Relaxed point defects in AgCd2AlTe4 (I-42m)

Each is one defect in a periodic cell, named by the atoms that it adds and removes. Nearby atoms may have rearranged, and its site needn't be the most stable one. Unless it was free, the lattice is the bulk crystal's, which may come from another functional.

Li in place of one Al atom (Ag6Al5Cd12LiTe24, charge +2), loosely relaxed in r2SCAN+rVV10:
48
Lattice="3.2152 -9.6457 -6.2629 3.2152 9.6457 -6.2629 9.6457 -3.2152 6.2629" pbc="T T T"
Cd 6.324 -3.231 -9.387
Te 8.307 1.921 -8.006
Te 7.924 -4.958 -7.825
Te 4.932 4.878 -7.753
Te 4.81 -1.634 -7.748
Te 11.275 -1.526 -7.715
Li 6.611 0.115 -7.111
Ag 9.899 -3.58 -6.613
Al 6.435 -6.461 -6.26
Ag 3.242 -9.628 -6.237
Al 12.797 -0.026 -6.184
Al 6.399 6.37 -6.166
Te 4.939 -4.791 -4.875
Te 8.02 -7.971 -4.809
Te 14.385 -1.574 -4.772
Te 11.272 1.561 -4.757
Te 11.304 -4.913 -4.721
Te 7.452 -1.019 -4.679
Te 5.405 1.014 -4.712
Te 7.958 4.819 -4.739
Te 4.839 7.934 -4.747
Cd 3.212 -6.364 -3.259
Cd 6.434 -9.667 -3.181
Cd 9.633 -6.466 -3.076
Cd 12.874 -3.262 -3.085
Cd 6.393 -3.142 -3.074
Cd 3.28 -0.052 -3.091
Cd 9.561 0.054 -3.087
Cd 6.457 3.092 -3.089
Cd 12.854 3.234 -3.104
Cd 9.615 6.373 -3.065
Te 8.169 -4.65 -1.5
Te 11.15 -1.686 -1.52
Te 1.707 1.637 -1.474
Te 11.131 -8.161 -1.399
Te 11.196 4.747 -1.403
Te 4.717 -1.715 -1.332
Te 8.12 1.694 -1.328
Ag 12.576 0.283 -0.341
Ag 12.798 -6.436 -0.028
Ag 6.563 -6.278 0.028
Ag 6.457 -0.032 0.043
Al 9.664 -3.165 0.056
Al 9.677 3.222 0.098
Te 11.202 -4.741 1.476
Te 8.067 -1.718 1.534
Te 11.133 1.593 1.538
Cd 9.584 -0.067 3.213

Li in place of one Al atom (Ag6Al5Cd12LiTe24, charge +1, atomic moments summing to 0.7 μB), loosely relaxed in r2SCAN+rVV10:
48
Lattice="3.2152 -9.6457 -6.2629 3.2152 9.6457 -6.2629 9.6457 -3.2152 6.2629" pbc="T T T"
Cd 6.323 -3.17 -9.395
Te 8.202 1.813 -7.896
Te 7.913 -4.924 -7.844
Te 4.757 -1.655 -7.735
Te 11.265 -1.495 -7.743
Te 4.945 4.862 -7.745
Li 6.545 0.035 -6.995
Ag 9.897 -3.546 -6.635
Ag 3.245 -9.617 -6.255
Al 6.453 -6.438 -6.279
Al 12.812 -0.034 -6.208
Al 6.38 6.373 -6.143
Te 8.032 -7.955 -4.854
Te 4.943 -4.797 -4.882
Te 11.306 -4.896 -4.751
Te 14.407 -1.546 -4.774
Te 11.3 1.552 -4.768
Te 7.961 4.828 -4.737
Te 4.858 7.969 -4.741
Te 7.46 -1.033 -4.617
Te 5.419 1.003 -4.642
Cd 6.433 -9.568 -3.196
Cd 3.275 -6.379 -3.235
Cd 9.63 -6.453 -3.112
Cd 12.903 -3.26 -3.125
Cd 6.378 -3.177 -3.051
Cd 3.269 -0.07 -3.073
Cd 9.611 0.058 -3.076
Cd 6.48 3.122 -3.062
Cd 12.861 3.211 -3.085
Cd 9.608 6.396 -3.072
Te 8.165 -4.681 -1.493
Te 11.17 -1.716 -1.519
Te 1.715 1.66 -1.488
Te 11.117 -8.17 -1.445
Te 11.2 4.762 -1.42
Te 4.704 -1.739 -1.327
Te 8.149 1.689 -1.339
Ag 12.553 0.29 -0.351
Ag 12.749 -6.476 -0.02
Ag 6.541 -6.319 0.01
Al 9.663 -3.184 0.047
Ag 6.462 -0.054 0.012
Al 9.678 3.243 0.075
Te 11.19 -4.751 1.494
Te 8.081 -1.722 1.521
Te 11.14 1.636 1.526
Cd 9.602 -0.049 3.177

Li in place of one Al atom (Ag12Al11Cd24LiTe48, charge -2), relaxed in r2SCAN+rVV10:
96
Lattice="-9.6457 -9.6457 -6.2629 9.6457 -9.6457 -6.2629 6.4305 -6.4305 12.5257" pbc="T T T"
Ag 0.011 -19.277 -12.492
Te -1.666 -17.615 -11.005
Cd 0.118 -16.104 -9.384
Te -1.511 -14.416 -7.754
Te 1.573 -17.714 -7.725
Te 4.911 -14.382 -7.745
Li 0.019 -19.285 -6.257
Ag 3.224 -16.071 -6.302
Al 0.007 -12.887 -6.267
Al 6.441 -12.858 -6.271
Ag 3.192 -9.653 -6.259
Ag 3.222 -22.495 -6.223
Ag -3.181 -16.062 -6.207
Al -6.441 -12.827 -6.238
Te 1.574 -20.853 -4.796
Te 4.873 -17.769 -4.776
Te -1.551 -17.731 -4.796
Te -4.891 -14.372 -4.797
Te 1.523 -14.421 -4.781
Te 7.975 -14.421 -4.833
Te -7.958 -11.309 -4.762
Te -1.52 -11.328 -4.795
Te 4.877 -11.336 -4.819
Te -4.842 -7.96 -4.839
Te 1.542 -7.949 -4.785
Cd 6.417 -16.074 -3.157
Cd 3.205 -12.878 -3.152
Cd 3.194 -19.405 -3.142
Cd -0.099 -16.11 -3.142
Cd -3.221 -12.839 -3.115
Cd 9.546 -12.807 -3.119
Cd 6.471 -9.744 -3.105
Cd 0.012 -9.644 -3.132
Cd -6.463 -9.526 -3.117
Cd -3.209 -6.419 -3.142
Cd 3.255 -6.437 -3.116
Te 1.681 -17.62 -1.507
Te 8.126 -17.575 -1.479
Te 4.733 -14.557 -1.475
Te -4.771 -11.156 -1.489
Te 1.705 -11.166 -1.469
Te 8.094 -11.199 -1.456
Te -1.681 -8.114 -1.478
Te 4.795 -8.105 -1.475
Te 1.702 -4.738 -1.477
Te 4.793 -20.972 -1.419
Te -1.672 -14.497 -1.431
Ag 6.42 -12.852 -0.077
Al 3.256 -22.535 0.028
Ag 0.021 -19.304 -0.034
Ag 6.451 -19.246 -0.003
Al -3.204 -16.061 0.013
Al 3.192 -16.102 -0.029
Al 9.656 -16.024 -0.004
Ag 0.023 -12.828 0.017
Al -3.242 -9.639 -0.002
Al 3.26 -9.63 -0.001
Ag 0.021 -6.436 -0.026
Te 8.141 -20.933 1.429
Te 1.695 -20.97 1.462
Te -1.649 -17.618 1.458
Te 4.75 -17.598 1.471
Te 11.181 -17.581 1.477
Te -4.731 -14.534 1.488
Te 1.693 -14.535 1.468
Te 8.127 -14.492 1.469
Te -1.677 -11.159 1.48
Te 4.794 -11.157 1.476
Te 1.707 -8.091 1.464
Cd 3.241 -19.305 3.138
Cd 9.656 -19.28 3.13
Cd 0.015 -16.071 3.129
Cd 6.464 -16.053 3.095
Cd 12.87 -16.056 3.147
Cd -3.205 -12.852 3.15
Cd 3.253 -12.84 3.1
Cd 9.758 -12.823 3.117
Cd 0.01 -9.612 3.122
Cd 6.475 -9.536 3.122
Cd 3.22 -6.392 3.15
Te 1.547 -17.757 4.787
Te 7.955 -17.756 4.783
Te -1.513 -14.394 4.802
Te 4.92 -14.387 4.779
Te 11.334 -14.417 4.841
Te 1.557 -11.309 4.764
Te 7.972 -11.326 4.761
Te 4.877 -7.945 4.832
Te 1.529 -4.851 4.773
Ag 3.254 -16.083 6.235
Al 6.458 -12.835 6.245
Al 0.035 -12.842 6.252
Ag 3.205 -9.635 6.277
Te 4.91 -11.309 7.73
Cd 6.45 -9.63 9.396
Te 4.775 -8.094 11.061

Li in place of one Al atom (Ag12Al11Cd24LiTe48, charge -1, atomic moments summing to 0.7 μB), relaxed in r2SCAN+rVV10:
96
Lattice="-9.6457 -9.6457 -6.2629 9.6457 -9.6457 -6.2629 6.4305 -6.4305 12.5257" pbc="T T T"
Ag 0.001 -19.272 -12.484
Te -1.655 -17.596 -11.003
Cd 0.123 -16.08 -9.378
Te 1.579 -17.726 -7.73
Te -1.517 -14.432 -7.735
Te 4.911 -14.377 -7.749
Li 0.01 -19.285 -6.279
Ag 3.233 -16.071 -6.318
Al 0.006 -12.891 -6.256
Al 6.453 -12.845 -6.276
Ag 3.187 -9.656 -6.261
Ag 3.217 -22.498 -6.215
Ag -3.193 -16.076 -6.185
Al -6.448 -12.825 -6.247
Te -4.847 -7.963 -4.852
Te 1.569 -20.858 -4.799
Te 4.863 -17.758 -4.786
Te -4.899 -14.368 -4.799
Te 1.538 -14.434 -4.786
Te 7.986 -14.416 -4.842
Te -7.961 -11.298 -4.762
Te -1.522 -11.338 -4.789
Te 4.89 -11.322 -4.815
Te 1.544 -7.954 -4.779
Cd -0.103 -16.095 -3.152
Cd 6.424 -16.052 -3.165
Cd 3.168 -19.365 -3.149
Cd -3.219 -12.852 -3.113
Cd 3.226 -12.874 -3.149
Cd 9.579 -12.824 -3.127
Cd 0.008 -9.652 -3.128
Cd 6.474 -9.704 -3.104
Cd -6.435 -9.536 -3.124
Cd -3.217 -6.431 -3.144
Cd 3.251 -6.427 -3.121
Te 1.664 -17.609 -1.5
Te 8.12 -17.567 -1.483
Te 4.739 -14.556 -1.464
Te -4.778 -11.167 -1.485
Te 1.705 -11.18 -1.473
Te 8.078 -11.228 -1.473
Te -1.689 -8.118 -1.479
Te 4.794 -8.102 -1.466
Te 1.693 -4.731 -1.485
Te 4.77 -20.953 -1.442
Te -1.673 -14.497 -1.433
Al 3.252 -22.516 0.023
Ag 6.443 -19.241 -0.015
Al -3.208 -16.061 0.004
Al 3.19 -16.099 -0.006
Al 9.661 -16.028 -0.005
Ag 6.43 -12.87 -0.045
Ag 0.022 -12.825 0.029
Al -3.245 -9.642 -0.006
Al 3.254 -9.643 0.001
Ag 0.024 -6.444 -0.044
Te 8.132 -20.931 1.42
Te -1.656 -17.61 1.449
Te 1.69 -20.963 1.46
Te 4.749 -17.611 1.481
Te 11.183 -17.577 1.481
Te -4.733 -14.528 1.483
Te 1.691 -14.53 1.48
Te 8.136 -14.498 1.485
Te -1.686 -11.156 1.479
Te 4.796 -11.165 1.48
Te 1.706 -8.093 1.456
Te 8.101 -8.102 1.461
Cd 3.23 -19.316 3.149
Cd 9.65 -19.283 3.122
Cd -0.002 -16.068 3.132
Cd 6.461 -16.06 3.107
Cd 12.867 -16.042 3.147
Cd -3.214 -12.841 3.147
Cd 3.247 -12.838 3.125
Cd 9.747 -12.814 3.131
Cd 0.006 -9.606 3.119
Cd 6.469 -9.539 3.122
Cd 3.234 -6.41 3.141
Te 1.541 -17.755 4.785
Te 7.957 -17.766 4.79
Te -1.533 -14.39 4.801
Te 4.92 -14.393 4.783
Te 11.334 -14.41 4.844
Te 1.552 -11.292 4.773
Te 7.966 -11.321 4.764
Te 4.878 -7.953 4.83
Te 1.546 -4.858 4.775
Ag 3.26 -16.101 6.233
Al 0.029 -12.843 6.24
Ag 9.655 -9.661 6.227
Al 6.451 -12.842 6.253
Ag 3.204 -9.634 6.295
Te 4.905 -11.315 7.734
Cd 6.444 -9.623 9.381
Te 4.777 -8.081 11.056

Pd in place of one Al atom (Ag6Al5Cd12PdTe24, charge -1, atomic moments summing to 1.5 μB), relaxed in r2SCAN+rVV10:
48
Lattice="3.2152 -9.6457 -6.2629 3.2152 9.6457 -6.2629 9.6457 -3.2152 6.2629" pbc="T T T"
Ag 6.426 -0.005 -12.481
Cd 6.352 -3.2 -9.374
Cd 9.614 0.069 -9.337
Cd 6.502 3.183 -9.339
Te 7.947 -4.89 -7.743
Te 4.766 -1.66 -7.707
Te 11.302 -1.554 -7.721
Te 4.918 4.896 -7.717
Te 8.082 1.649 -7.645
Pd 6.417 -0.02 -6.452
Al 6.421 -6.428 -6.265
Ag 9.591 -3.2 -6.236
Al 12.842 -0.042 -6.228
Ag 3.275 3.2 -6.213
Te 7.966 -7.988 -4.819
Te 4.887 -4.894 -4.791
Te 11.298 -4.905 -4.824
Te 7.929 -1.489 -4.838
Te 4.953 1.501 -4.839
Te 11.336 1.535 -4.768
Te 7.973 4.897 -4.775
Te 14.398 -1.544 -4.733
Te 4.898 7.968 -4.74
Cd 9.634 -6.445 -3.154
Cd 6.465 -3.173 -3.179
Cd 9.629 -0.068 -3.167
Cd 3.256 0.058 -3.172
Cd 6.375 3.193 -3.161
Cd 12.857 -3.292 -3.102
Cd 12.877 3.207 -3.11
Cd 9.643 6.434 -3.123
Te 11.125 -8.17 -1.488
Te 8.16 -4.701 -1.504
Te 4.742 -1.684 -1.489
Te 11.226 -1.658 -1.46
Te 1.667 1.66 -1.464
Te 8.115 1.674 -1.512
Te 11.189 4.753 -1.456
Ag 12.771 -6.516 -0.016
Ag 6.536 -6.342 0
Al 3.223 -3.196 0.027
Al 9.689 -3.197 0
Ag 6.441 -0.009 -0.047
Al 9.629 3.197 -0.022
Te 11.174 1.654 1.444
Te 11.188 -4.755 1.486
Te 8.109 -1.684 1.46
Cd 9.648 -0.009 3.131

Pd in place of one Al atom (Ag6Al5Cd12PdTe24, charge +1), relaxed in r2SCAN+rVV10:
48
Lattice="3.2152 -9.6457 -6.2629 3.2152 9.6457 -6.2629 9.6457 -3.2152 6.2629" pbc="T T T"
Cd 6.398 -3.24 -9.365
Cd 9.59 0.023 -9.28
Cd 6.422 3.196 -9.326
Te 7.957 -4.93 -7.724
Te 11.283 -1.573 -7.676
Te 4.888 4.924 -7.714
Te 4.785 -1.682 -7.643
Te 8.06 1.685 -7.572
Pd 6.41 0.001 -6.476
Al 6.425 -6.494 -6.264
Ag 3.24 -9.628 -6.229
Ag 9.582 -3.228 -6.217
Al 12.842 -0.049 -6.217
Ag 3.252 3.211 -6.247
Te 7.866 -1.475 -4.882
Te 4.982 1.519 -4.889
Te 4.878 -4.953 -4.781
Te 11.303 -4.919 -4.785
Te 11.332 1.563 -4.789
Te 7.99 4.939 -4.79
Te 7.931 -8.02 -4.746
Te 14.401 -1.574 -4.725
Te 4.875 7.984 -4.723
Cd 6.397 -3.191 -3.181
Cd 3.251 0.019 -3.223
Cd 9.605 -0.003 -3.206
Cd 6.445 3.227 -3.181
Cd 9.64 -6.475 -3.13
Cd 12.851 -3.281 -3.08
Te 11.14 -8.182 -1.465
Te 8.153 -4.675 -1.541
Te 4.735 -1.657 -1.498
Te 11.2 -1.631 -1.492
Te 1.687 1.635 -1.514
Te 8.086 1.666 -1.491
Te 11.19 4.783 -1.448
Ag 12.791 -6.549 0.021
Ag 6.557 -6.295 -0.002
Al 3.209 -3.172 0.026
Al 9.658 -3.164 -0.012
Ag 6.398 0.014 -0.016
Al 9.64 3.207 -0.043
Te 11.18 -4.756 1.432
Te 8.09 -1.66 1.456
Te 11.181 1.66 1.461
Cd 9.637 -6.394 3.14
Cd 6.437 -3.186 3.148
Cd 9.641 -0.016 3.127

Pd in place of one Al atom (Ag6Al5Cd12PdTe24, charge +3), relaxed in r2SCAN+rVV10:
48
Lattice="3.2152 -9.6457 -6.2629 3.2152 9.6457 -6.2629 9.6457 -3.2152 6.2629" pbc="T T T"
Cd 6.441 -3.227 -9.41
Te 4.867 4.885 -7.758
Te 7.992 -4.87 -7.719
Te 4.951 -1.507 -7.676
Te 11.318 -1.55 -7.738
Te 7.94 1.53 -7.696
Al 6.453 -6.456 -6.289
Ag 3.267 -3.201 -6.274
Ag 3.253 -9.633 -6.242
Ag 9.679 -3.206 -6.246
Pd 6.459 0.023 -6.23
Ag 3.223 3.247 -6.25
Te 7.984 -7.981 -4.787
Te 4.902 -4.904 -4.819
Te 11.347 -4.889 -4.777
Te 7.942 -1.576 -4.818
Te 14.412 -1.557 -4.798
Te 4.866 1.539 -4.835
Te 11.297 1.528 -4.834
Te 7.945 4.869 -4.833
Te 4.901 7.972 -4.783
Cd 3.198 -6.405 -3.161
Cd 3.17 -0.015 -3.163
Cd 9.653 -0.008 -3.163
Cd 6.424 3.21 -3.15
Cd 6.451 -9.637 -3.137
Cd 9.661 -6.43 -3.148
Cd 6.395 -3.223 -3.124
Cd 12.869 -3.203 -3.114
Cd 9.645 6.386 -3.144
Te 11.214 -8.087 -1.473
Te 8.095 -4.762 -1.502
Te 11.193 -1.666 -1.456
Te 4.754 -1.636 -1.488
Te 1.677 1.66 -1.488
Te 8.091 1.655 -1.49
Te 11.209 4.766 -1.45
Al 9.664 -9.648 -0.021
Ag 6.436 -6.42 -0.023
Al 3.205 -3.205 -0.042
Al 9.619 -3.206 -0.01
Ag 6.433 0 -0.002
Al 9.65 3.2 -0.044
Te 11.186 -4.773 1.416
Te 8.074 -1.687 1.469
Te 11.176 1.662 1.489
Cd 9.614 -6.415 3.101
Cd 9.622 -0.028 3.128

Pd in place of one Al atom (Ag6Al5Cd12PdTe24, charge -3), loosely relaxed in r2SCAN+rVV10:
48
Lattice="3.2152 -9.6457 -6.2629 3.2152 9.6457 -6.2629 9.6457 -3.2152 6.2629" pbc="T T T"
Cd 6.275 -3.175 -9.416
Te 4.856 -1.552 -7.758
Te 11.273 -1.543 -7.776
Te 7.956 1.515 -7.756
Te 7.915 -4.811 -7.744
Te 4.92 4.857 -7.749
Al 6.404 -6.348 -6.273
Pd 6.412 -0.033 -6.314
Al 12.807 -0.037 -6.266
Ag 9.6 3.151 -6.334
Al 6.433 6.419 -6.265
Ag 16.01 -3.252 -6.179
Ag 9.594 -3.174 -6.188
Ag 3.301 3.197 -6.162
Te 8.001 -7.947 -4.91
Te 11.296 -4.928 -4.874
Te 4.906 -4.782 -4.815
Te 7.95 -1.53 -4.795
Te 14.351 -1.506 -4.752
Te 4.908 1.492 -4.789
Te 11.281 1.487 -4.771
Te 7.941 4.841 -4.789
Te 4.91 7.939 -4.77
Cd 6.405 -9.503 -3.156
Cd 3.371 -6.449 -3.152
Cd 9.628 -6.426 -3.174
Cd 9.602 6.408 -3.15
Cd 12.871 -3.344 -3.137
Cd 6.594 -3.195 -3.121
Cd 9.645 -0.213 -3.128
Cd 3.246 0.15 -3.103
Cd 6.256 3.184 -3.139
Cd 12.865 3.155 -3.141
Te 8.124 1.665 -1.583
Te 11.122 -8.138 -1.485
Te 4.737 -1.717 -1.506
Te 11.171 4.724 -1.483
Te 8.163 -4.807 -1.395
Te 11.282 -1.719 -1.41
Te 1.603 1.696 -1.383
Ag 12.815 -6.399 -0.114
Ag 6.474 -0.034 -0.102
Al 9.725 -3.247 0.021
Al 9.599 3.161 -0.048
Te 11.132 1.63 1.408
Te 11.219 -4.761 1.547
Te 8.116 -1.715 1.458
Cd 9.63 -0.006 3.136

Pd in place of one Al atom (Ag6Al5Cd12PdTe24, charge -2, atomic moments summing to 0.8 μB), relaxed in r2SCAN+rVV10:
48
Lattice="3.2152 -9.6457 -6.2629 3.2152 9.6457 -6.2629 9.6457 -3.2152 6.2629" pbc="T T T"
Cd 6.285 -3.163 -9.421
Te 4.83 -1.559 -7.758
Te 11.297 -1.538 -7.764
Te 8.063 1.528 -7.753
Te 7.91 -4.8 -7.738
Te 4.93 4.83 -7.722
Al 6.411 -6.357 -6.263
Pd 6.395 0.039 -6.314
Al 12.83 -0.027 -6.257
Ag 16.024 -3.248 -6.169
Ag 9.552 -3.112 -6.214
Ag 3.328 3.126 -6.174
Al 6.433 6.394 -6.233
Te 8.016 -7.946 -4.911
Te 11.27 -4.887 -4.879
Te 4.891 -4.814 -4.795
Te 7.923 -1.435 -4.768
Te 11.316 1.52 -4.773
Te 7.961 4.831 -4.772
Te 4.917 7.94 -4.762
Te 14.366 -1.512 -4.742
Te 4.912 1.454 -4.676
Cd 6.452 -9.537 -3.185
Cd 9.626 -6.419 -3.172
Cd 3.36 -6.48 -3.119
Cd 12.852 -3.323 -3.146
Cd 6.51 -3.15 -3.139
Cd 9.666 -0.104 -3.113
Cd 3.18 0.089 -3.053
Cd 6.307 3.212 -3.094
Cd 12.892 3.158 -3.109
Cd 9.62 6.396 -3.126
Te 11.126 -8.125 -1.488
Te 8.147 -4.74 -1.458
Te 4.717 -1.715 -1.464
Te 8.131 1.686 -1.526
Te 11.195 4.727 -1.463
Te 11.253 -1.703 -1.43
Te 1.597 1.709 -1.377
Ag 6.452 -6.441 -0.059
Ag 12.819 -6.418 -0.091
Ag 6.482 -0.044 -0.093
Al 9.701 -3.23 0.021
Al 9.626 3.187 -0.013
Te 11.172 1.616 1.412
Te 11.202 -4.766 1.528
Te 8.107 -1.711 1.473
Cd 9.629 0.004 3.134

Pd in place of one Al atom (Ag6Al5Cd12PdTe24, atomic moments summing to 2.1 μB), relaxed in r2SCAN+rVV10:
48
Lattice="3.2152 -9.6457 -6.2629 3.2152 9.6457 -6.2629 9.6457 -3.2152 6.2629" pbc="T T T"
Ag 6.426 -0.008 -12.488
Cd 6.398 -3.197 -9.396
Te 7.955 -4.872 -7.727
Te 4.91 -1.527 -7.709
Te 11.321 -1.54 -7.743
Te 7.97 1.542 -7.738
Te 4.893 4.884 -7.742
Al 6.43 -6.428 -6.266
Ag 9.658 -3.219 -6.253
Al 12.86 -0.009 -6.26
Pd 6.451 0.014 -6.227
Ag 3.218 3.23 -6.245
Te 7.981 -7.976 -4.817
Te 4.9 -4.881 -4.8
Te 11.329 -4.906 -4.795
Te 7.985 -1.579 -4.783
Te 14.389 -1.54 -4.774
Te 11.314 1.526 -4.796
Te 4.862 1.561 -4.786
Te 7.959 4.875 -4.801
Te 4.905 7.96 -4.779
Cd 6.431 -9.613 -3.129
Cd 3.242 -6.432 -3.137
Cd 9.642 -6.442 -3.145
Cd 6.451 -3.216 -3.122
Cd 12.871 -3.25 -3.112
Cd 3.206 0.034 -3.134
Cd 9.653 -0.049 -3.144
Cd 6.391 3.216 -3.135
Cd 12.857 3.208 -3.138
Cd 9.637 6.412 -3.139
Te 11.181 -8.113 -1.473
Te 8.115 -4.773 -1.466
Te 4.743 -1.678 -1.487
Te 11.203 -1.691 -1.451
Te 1.656 1.672 -1.452
Te 8.114 1.672 -1.505
Te 11.191 4.753 -1.468
Ag 6.425 -6.445 -0.019
Ag 12.87 -6.423 -0.028
Al 3.215 -3.217 -0.006
Al 9.648 -3.222 0.007
Ag 6.442 -0.007 -0.041
Al 9.642 3.202 -0.026
Te 11.189 -4.76 1.47
Te 8.096 -1.686 1.464
Te 11.169 1.671 1.473
Cd 9.636 -0.018 3.133

Pd in place of one Al atom (Ag6Al5Cd12PdTe24, charge +2, atomic moments summing to 0.7 μB), relaxed in r2SCAN+rVV10:
48
Lattice="3.2152 -9.6457 -6.2629 3.2152 9.6457 -6.2629 9.6457 -3.2152 6.2629" pbc="T T T"
Cd 6.408 -3.236 -9.392
Cd 6.405 3.224 -9.368
Cd 9.635 0.006 -9.334
Te 7.96 -4.896 -7.717
Te 4.879 -1.576 -7.66
Te 11.302 -1.567 -7.698
Te 4.872 4.913 -7.731
Te 7.979 1.587 -7.639
Al 6.435 -6.483 -6.273
Pd 6.428 0.012 -6.287
Ag 3.241 -9.63 -6.228
Ag 3.207 -3.262 -6.247
Ag 9.63 -3.232 -6.231
Al 12.863 -0.03 -6.241
Ag 3.226 3.239 -6.249
Te 7.954 -8.003 -4.761
Te 4.888 -4.933 -4.797
Te 11.316 -4.92 -4.78
Te 7.928 -1.539 -4.826
Te 11.316 1.55 -4.813
Te 4.906 1.557 -4.838
Te 7.971 4.909 -4.817
Te 14.405 -1.57 -4.749
Te 4.883 7.98 -4.743
Cd 3.201 0.005 -3.186
Cd 9.638 0.002 -3.175
Cd 6.439 3.242 -3.157
Cd 9.646 -6.464 -3.127
Cd 12.844 -3.253 -3.102
Cd 6.387 -3.213 -3.147
Cd 9.65 6.423 -3.128
Te 11.182 -8.138 -1.459
Te 8.115 -4.725 -1.517
Te 11.196 -1.653 -1.47
Te 4.739 -1.644 -1.494
Te 1.672 1.646 -1.495
Te 8.08 1.661 -1.494
Te 11.199 4.777 -1.45
Al 9.642 3.202 -0.052
Ag 6.481 -6.369 -0.014
Al 3.203 -3.182 -0.001
Al 9.627 -3.18 -0.01
Ag 6.409 0.011 -0.009
Te 11.178 -4.756 1.421
Te 8.077 -1.668 1.464
Te 11.166 1.662 1.474
Cd 9.624 -6.399 3.119
Cd 9.629 -0.026 3.129

Hg in place of one Al atom (Ag6Al5Cd12HgTe24, charge -1), relaxed in r2SCAN+rVV10:
48
Lattice="3.2152 -9.6457 -6.2629 3.2152 9.6457 -6.2629 9.6457 -3.2152 6.2629" pbc="T T T"
Cd 6.392 -3.23 -9.434
Te 4.783 -1.645 -7.843
Te 11.304 -1.542 -7.764
Te 8.081 1.649 -7.836
Te 7.946 -4.856 -7.731
Te 4.915 4.887 -7.75
Al 6.422 -6.394 -6.263
Ag 9.658 -3.223 -6.273
Hg 6.433 -0.006 -6.27
Al 12.827 -0.018 -6.266
Ag 3.24 3.25 -6.256
Al 6.437 6.419 -6.257
Ag 16.04 -3.231 -6.224
Te 7.996 -7.957 -4.857
Te 11.304 -4.918 -4.829
Te 4.899 -4.833 -4.814
Te 14.368 -1.525 -4.783
Te 11.315 1.519 -4.775
Te 7.958 4.875 -4.776
Te 4.9 7.953 -4.793
Te 8.08 -1.641 -4.686
Te 4.792 1.628 -4.678
Cd 6.443 -9.603 -3.175
Cd 3.256 -6.417 -3.176
Cd 12.839 -3.253 -3.16
Cd 9.63 -6.429 -3.148
Cd 6.473 -3.233 -3.095
Cd 9.682 -0.06 -3.094
Cd 3.197 0.036 -3.081
Cd 6.396 3.217 -3.09
Cd 12.861 3.2 -3.127
Cd 9.64 6.424 -3.14
Te 11.139 -8.138 -1.486
Te 4.75 -1.695 -1.468
Te 8.133 1.671 -1.496
Te 11.179 4.746 -1.47
Te 8.153 -4.768 -1.426
Te 11.247 -1.694 -1.431
Te 1.634 1.687 -1.411
Ag 6.451 -6.415 0.015
Ag 12.798 -6.447 -0.045
Al 9.691 -3.217 0.018
Ag 6.46 -0.016 -0.043
Al 9.638 3.201 -0.007
Te 11.154 1.647 1.442
Te 11.198 -4.76 1.507
Te 8.118 -1.692 1.467
Cd 9.643 -0.009 3.141

Hg in place of one Al atom (Ag6Al5Cd12HgTe24, charge +1), loosely relaxed in r2SCAN+rVV10:
48
Lattice="3.2152 -9.6457 -6.2629 3.2152 9.6457 -6.2629 9.6457 -3.2152 6.2629" pbc="T T T"
Cd 6.359 -3.219 -9.487
Te 8.314 1.866 -7.958
Te 4.584 -1.783 -7.897
Te 7.898 -4.883 -7.823
Te 11.277 -1.462 -7.732
Te 4.961 4.81 -7.698
Hg 6.483 0.021 -7.401
Ag 9.884 -3.497 -6.63
Ag 3.244 -9.613 -6.267
Al 6.453 -6.405 -6.264
Al 12.842 0.008 -6.22
Al 6.389 6.362 -6.132
Te 8.075 -7.931 -4.909
Te 4.983 -4.761 -4.863
Te 11.28 -4.906 -4.786
Te 14.437 -1.5 -4.797
Te 4.873 7.983 -4.758
Te 11.33 1.523 -4.713
Te 7.941 4.841 -4.678
Te 7.439 -1.02 -4.588
Te 5.401 1.015 -4.592
Cd 6.528 -9.582 -3.284
Cd 3.305 -6.32 -3.272
Cd 12.852 -3.19 -3.244
Cd 9.609 -6.437 -3.112
Cd 9.62 0.031 -3.055
Cd 6.391 -3.171 -3.01
Cd 3.263 -0.054 -3.018
Cd 6.456 3.139 -3.007
Cd 12.871 3.177 -3.021
Cd 9.608 6.405 -3.042
Te 11.134 -8.124 -1.461
Te 8.133 -4.718 -1.458
Te 11.155 -1.765 -1.501
Te 1.713 1.69 -1.465
Te 11.201 4.759 -1.405
Te 4.702 -1.742 -1.303
Te 8.159 1.681 -1.348
Ag 12.578 0.205 -0.327
Ag 6.504 -0.087 0.002
Ag 12.676 -6.491 0.125
Al 9.646 -3.228 0.077
Al 9.675 3.235 0.07
Ag 6.552 -6.315 0.165
Te 8.088 -1.733 1.545
Te 11.129 1.599 1.497
Te 11.163 -4.739 1.587
Cd 9.597 -0.047 3.193

Hg in place of one Al atom (Ag6Al5Cd12HgTe24, atomic moments summing to 0.7 μB), relaxed in r2SCAN+rVV10:
48
Lattice="3.2152 -9.6457 -6.2629 3.2152 9.6457 -6.2629 9.6457 -3.2152 6.2629" pbc="T T T"
Cd 6.399 -3.214 -9.452
Te 4.743 -1.667 -7.849
Te 11.283 -1.535 -7.766
Te 8.092 1.668 -7.838
Te 7.943 -4.827 -7.724
Te 4.899 4.862 -7.73
Hg 6.402 0.012 -6.374
Al 6.421 -6.392 -6.275
Ag 9.642 -3.186 -6.253
Al 12.818 -0.01 -6.282
Al 6.432 6.41 -6.256
Ag 16.031 -3.216 -6.222
Ag 3.25 3.23 -6.209
Te 7.993 -7.949 -4.861
Te 11.289 -4.908 -4.833
Te 4.901 -4.835 -4.809
Te 14.359 -1.519 -4.785
Te 11.313 1.52 -4.768
Te 7.957 4.87 -4.773
Te 4.893 7.963 -4.806
Te 8.034 -1.604 -4.686
Te 4.812 1.595 -4.648
Cd 6.437 -9.6 -3.199
Cd 3.241 -6.407 -3.189
Cd 9.627 -6.432 -3.15
Cd 12.819 -3.232 -3.174
Cd 6.465 -3.233 -3.085
Cd 3.182 0.012 -3.059
Cd 9.679 -0.048 -3.092
Cd 6.401 3.239 -3.077
Cd 12.855 3.194 -3.115
Cd 9.632 6.424 -3.139
Te 11.142 -8.127 -1.483
Te 4.754 -1.698 -1.452
Te 8.114 1.664 -1.488
Te 11.18 4.755 -1.468
Te 8.149 -4.77 -1.429
Te 11.246 -1.686 -1.415
Te 1.629 1.688 -1.411
Ag 12.791 -6.46 -0.009
Ag 6.463 -6.41 0.029
Al 9.682 -3.221 0.025
Ag 6.455 -0.02 -0.021
Al 9.634 3.206 -0.029
Te 11.192 -4.768 1.517
Te 8.111 -1.694 1.473
Te 11.145 1.651 1.452
Cd 9.632 -0.014 3.145
